Relaxed point defects in Si3N4 (P63/m)

Each is one defect in a periodic cell, named by the atoms that it adds and removes. Nearby atoms may have rearranged, and its site needn't be the most stable one. Unless it was free, the lattice is the bulk crystal's, which may come from another functional.

Si in place of one N atom (N47Si37, charge -3), loosely relaxed in r2SCAN:
84
Lattice="3.8028 -6.5866 5.8114 -7.6056 0 5.8114 -3.8028 -6.5866 -5.8114" pbc="T T T"
N -2.784 -8.743 -2.189
N -6.145 -6.372 -2.206
N -2.462 -4.617 -2.139
N -1.139 -10.823 -0.758
N -8.717 -6.868 -0.846
Si -3.592 -9.254 -0.735
N -5.185 -8.552 -0.738
N -1.448 -6.796 -0.714
Si -6.258 -5.427 -0.735
Si -1.615 -5.081 -0.741
N -4.851 -4.383 -0.715
N -1.332 -1.962 -0.716
N -7.614 -8.785 0.716
N -2.845 -8.723 0.731
N -0.066 -8.684 0.75
Si -6.043 -8.107 0.721
Si -9.054 -7.678 0.722
Si -1.438 -7.719 0.737
N -6.179 -6.377 0.717
Si -10.78 -6.048 0.702
N -2.435 -4.621 0.741
Si -4.025 -3.917 0.725
N -3.78 -2.193 0.709
Si -2.184 -1.495 0.721
Si 0 -10.473 0.767
Si -9.319 -5.076 2.088
Si -2.401 -11.953 2.182
Si -5.417 -11.684 2.175
N -3.837 -10.984 2.173
N -1.146 -10.8 2.237
Si -3.604 -9.271 2.184
N -5.185 -8.553 2.175
N -1.462 -6.785 2.2
Si -6.297 -5.434 2.173
Si 1.399 -5.44 2.182
Si -1.599 -5.073 2.189
N -7.659 -4.369 2.16
N -4.851 -4.423 2.172
N -0.009 -4.421 2.213
Si -7.408 -2.672 2.183
Si 0.252 -2.712 2.167
N -1.336 -1.973 2.157
N -8.751 -6.837 2.279
N -3.749 -2.256 3.544
N -6.251 -11.264 3.596
Si -0.222 -10.469 3.625
N -2.807 -8.746 3.643
Si -6.005 -8.099 3.636
Si -1.39 -7.745 3.633
N -6.179 -6.375 3.633
N -2.44 -4.643 3.636
Si -4.02 -3.948 3.617
N -6.552 -2.201 3.631
Si -2.187 -1.516 3.61
Si -5.113 -1.203 3.592
Si -7.81 -10.516 3.666
N -7.559 -8.816 3.677
N 0.017 -8.744 3.667
Si 1.612 -8.075 3.653
Si -8.927 -7.769 3.655
N 1.409 -6.355 3.66
Si -5.462 -11.732 5.138
N -3.839 -10.97 5.083
Si -3.615 -9.268 5.093
N -5.153 -8.49 5.087
N -1.419 -6.795 5.083
Si -6.223 -5.453 5.096
Si 1.391 -5.359 5.09
Si -1.612 -5.073 5.094
N -7.619 -4.427 5.066
N -4.817 -4.433 5.073
N -0.039 -4.38 5.096
Si -7.356 -2.721 5.09
N -2.777 -8.771 6.537
Si -1.375 -7.758 6.52
N -6.194 -6.39 6.548
N 1.411 -6.347 6.539
N -2.457 -4.64 6.531
Si -4.039 -3.89 6.541
N -6.462 -2.436 6.535
Si -6.051 -8.169 6.555
N -5.136 -8.458 8.023
N -1.392 -6.823 7.958
N -4.815 -4.421 7.997

Si in place of one N atom (N47Si37, charge +4, atomic moments summing to 0.6 μB), loosely relaxed in r2SCAN:
84
Lattice="3.8028 -6.5866 5.8114 -7.6056 0 5.8114 -3.8028 -6.5866 -5.8114" pbc="T T T"
N -2.8 -8.792 -2.173
N -6.21 -6.398 -2.174
N -2.424 -4.581 -2.192
Si -1.48 -7.721 -2.148
N -1.042 -11.144 -0.742
Si -3.625 -9.287 -0.732
N -5.189 -8.571 -0.724
N -8.984 -6.843 -0.718
N -1.505 -6.729 -0.739
Si -6.197 -5.468 -0.731
Si -1.608 -4.984 -0.721
N -4.857 -4.374 -0.744
N -1.432 -1.996 -0.736
Si -0.218 -10.914 0.723
N -2.791 -8.776 0.73
Si -6.018 -8.106 0.712
Si -8.99 -7.764 0.745
Si -1.589 -7.577 0.735
N -6.167 -6.388 0.729
N -2.45 -4.576 0.729
Si -4.04 -3.905 0.713
N -3.895 -2.188 0.695
Si -2.264 -1.547 0.726
N -7.599 -8.778 0.816
Si -2.475 -12.062 2.188
Si -5.41 -11.655 2.183
N -1.039 -11.065 2.182
N -3.821 -10.988 2.197
Si -3.61 -9.292 2.18
N -5.195 -8.575 2.181
N -8.961 -6.834 2.22
N -1.459 -6.752 2.195
Si -6.193 -5.431 2.159
Si 1.377 -5.386 2.219
Si -9.167 -5.121 2.226
Si -1.611 -5.01 2.184
N -7.594 -4.419 2.176
N -4.854 -4.358 2.169
N -0.004 -4.389 2.154
Si 0.184 -2.665 2.17
N -1.408 -1.994 2.169
Si -7.396 -2.747 2.298
N -0.051 -8.788 3.508
Si -0.225 -10.506 3.612
Si 1.534 -8.106 3.626
Si -5.978 -8.025 3.574
Si -1.417 -7.731 3.627
N 1.345 -6.393 3.614
N -6.161 -6.35 3.643
N -2.448 -4.598 3.628
Si -4.016 -3.881 3.62
N -3.797 -2.187 3.622
Si -2.213 -1.53 3.628
Si -5.17 -1.173 3.638
N -6.21 -11.2 3.666
Si -7.815 -10.607 3.662
N -2.855 -8.74 3.652
N -6.569 -2.194 3.669
N -7.598 -8.785 3.947
Si -3.615 -9.364 5.041
Si -5.368 -11.746 5.081
N -3.804 -11.022 5.12
N -1.443 -6.778 5.068
Si 1.283 -5.492 5.086
Si -6.188 -5.353 5.07
Si -1.631 -5.05 5.078
N -7.601 -4.384 5.11
N -4.805 -4.357 5.083
N -0.034 -4.4 5.094
Si -7.419 -2.647 5.116
N -5.32 -8.567 5.165
Si -7.156 -8.777 5.76
N -3.084 -8.493 6.533
Si -1.4 -7.665 6.533
N 1.345 -6.411 6.544
N -5.945 -6.331 6.541
N -2.457 -4.641 6.549
Si -4.008 -3.891 6.549
N -6.203 -11.388 6.558
Si -4.859 -7.653 6.629
N -6.606 -2.152 6.552
N -5.133 -8.528 8.041
N -1.451 -6.79 8.008
N -4.817 -4.374 8.02

Si in place of one N atom (N47Si37, charge -2, atomic moments summing to 0.4 μB), loosely relaxed in r2SCAN:
84
Lattice="3.8028 -6.5866 5.8114 -7.6056 0 5.8114 -3.8028 -6.5866 -5.8114" pbc="T T T"
N -2.789 -8.731 -2.178
N -6.134 -6.387 -2.206
N -2.436 -4.599 -2.096
N -8.672 -6.871 -0.899
N -1.212 -10.834 -0.784
Si -3.603 -9.263 -0.733
N -5.192 -8.564 -0.735
N -1.435 -6.789 -0.681
Si -6.222 -5.445 -0.737
Si -1.595 -5.069 -0.69
N -4.826 -4.404 -0.714
N -1.345 -1.961 -0.729
Si -0.316 -10.412 0.731
N -7.624 -8.764 0.724
N -2.835 -8.739 0.736
Si -6.043 -8.113 0.723
Si -9.025 -7.608 0.727
N -6.158 -6.383 0.721
Si -10.614 -5.71 0.726
Si -4.011 -3.921 0.728
N -3.784 -2.204 0.695
Si -2.192 -1.503 0.716
N -0.058 -8.689 0.761
Si -1.443 -7.707 0.76
N -2.421 -4.613 0.764
Si -2.449 -11.992 2.183
N -3.861 -10.996 2.157
N -1.208 -10.806 2.249
Si -3.617 -9.284 2.185
N -5.198 -8.572 2.179
N -1.448 -6.779 2.211
Si -6.238 -5.456 2.184
Si 1.392 -5.425 2.183
Si -1.587 -5.062 2.204
N -7.595 -4.387 2.21
N -4.828 -4.429 2.17
N 0.001 -4.396 2.207
Si -7.398 -2.684 2.181
Si 0.247 -2.675 2.166
N -1.345 -1.972 2.154
Si -9.17 -5.17 2.285
N -8.67 -6.853 2.354
N -3.749 -2.261 3.526
N -6.258 -11.269 3.55
Si -0.224 -10.488 3.63
N -2.825 -8.741 3.64
Si -6.008 -8.127 3.644
Si 1.595 -8.107 3.64
Si -1.401 -7.753 3.633
N 1.409 -6.38 3.634
N -2.444 -4.648 3.636
Si -4.014 -3.944 3.615
N -6.566 -2.176 3.622
Si -2.189 -1.528 3.609
Si -5.109 -1.213 3.557
Si -7.821 -10.532 3.655
N -7.563 -8.842 3.718
N 0 -8.766 3.65
Si -8.92 -7.79 3.705
N -6.132 -6.395 3.653
Si -5.365 -11.78 4.982
N -3.795 -10.984 5.046
Si -3.61 -9.283 5.09
N -5.19 -8.578 5.111
N -1.423 -6.804 5.074
Si -6.212 -5.437 5.089
Si 1.335 -5.406 5.075
Si -1.631 -5.083 5.084
N -7.603 -4.406 5.088
N -4.829 -4.398 5.071
N -0.06 -4.39 5.087
Si -7.359 -2.687 5.091
N -2.784 -8.783 6.531
Si -6.048 -8.115 6.549
Si -1.376 -7.771 6.503
N -6.176 -6.377 6.545
N 1.37 -6.364 6.531
N -2.484 -4.643 6.506
Si -4.045 -3.867 6.535
N -6.514 -2.287 6.533
N -1.401 -6.829 7.928
Si -1.635 -5.108 7.938
N -5.184 -8.559 7.993
N -4.831 -4.401 7.988

Si in place of one N atom (N47Si37, charge -4, atomic moments summing to 0.4 μB), loosely relaxed in r2SCAN:
84
Lattice="3.8028 -6.5866 5.8114 -7.6056 0 5.8114 -3.8028 -6.5866 -5.8114" pbc="T T T"
N -2.782 -8.724 -2.193
N -6.168 -6.377 -2.201
N -2.49 -4.677 -2.114
N -1.17 -10.799 -0.785
N -8.753 -6.834 -0.822
Si -3.568 -9.26 -0.735
N -5.169 -8.549 -0.735
N -1.396 -6.815 -0.699
Si -6.298 -5.417 -0.736
Si -1.614 -5.1 -0.735
N -4.872 -4.384 -0.707
N -1.362 -2.003 -0.724
Si 0.209 -10.538 0.741
N -7.594 -8.778 0.717
N -2.816 -8.729 0.731
Si -6.024 -8.097 0.722
Si -1.372 -7.769 0.739
Si -9.015 -7.651 0.727
N -6.187 -6.37 0.72
Si -10.969 -6.19 0.666
N -2.441 -4.645 0.745
Si -4.03 -3.927 0.724
N -3.779 -2.202 0.713
Si -2.183 -1.496 0.72
N 0.014 -8.724 0.758
Si -9.418 -5.056 2.033
Si -2.392 -11.948 2.185
N -3.841 -10.985 2.166
N -1.151 -10.803 2.243
Si -3.583 -9.279 2.183
N -5.163 -8.539 2.175
N -1.424 -6.801 2.194
Si -6.323 -5.422 2.174
Si 1.404 -5.422 2.191
Si -1.592 -5.084 2.185
N -7.678 -4.369 2.173
N -4.858 -4.42 2.174
N -0.007 -4.407 2.21
Si -7.405 -2.683 2.186
Si 0.253 -2.689 2.165
N -1.359 -2 2.163
N -8.764 -6.813 2.269
N -6.271 -11.279 3.569
Si -0.229 -10.495 3.622
N -2.799 -8.744 3.644
Si -5.993 -8.089 3.635
Si 1.607 -8.086 3.646
Si -8.917 -7.756 3.647
Si -1.376 -7.757 3.634
N -6.18 -6.365 3.634
N -2.444 -4.659 3.631
Si -4.021 -3.943 3.612
N -6.553 -2.197 3.633
N -3.757 -2.249 3.563
Si -2.191 -1.515 3.616
Si -5.122 -1.182 3.615
Si -7.806 -10.509 3.675
N -7.548 -8.803 3.661
N 0.021 -8.762 3.669
N 1.401 -6.364 3.653
N -3.872 -10.963 5.087
Si -3.61 -9.273 5.093
N -5.123 -8.446 5.085
N -1.414 -6.802 5.084
Si -6.225 -5.434 5.09
Si 1.403 -5.357 5.082
Si -1.611 -5.078 5.09
N -7.622 -4.415 5.078
N -4.814 -4.422 5.071
N -0.042 -4.383 5.088
Si -7.36 -2.701 5.092
Si -5.593 -11.643 5.212
N -2.773 -8.772 6.54
Si -6.01 -8.117 6.55
Si -1.369 -7.764 6.526
N -6.185 -6.362 6.548
N 1.388 -6.348 6.536
N -2.457 -4.645 6.524
Si -4.034 -3.883 6.541
N -6.449 -2.405 6.533
N -5.12 -8.443 8.017
N -1.386 -6.827 7.961
Si -1.618 -5.103 7.989
N -4.818 -4.402 7.99
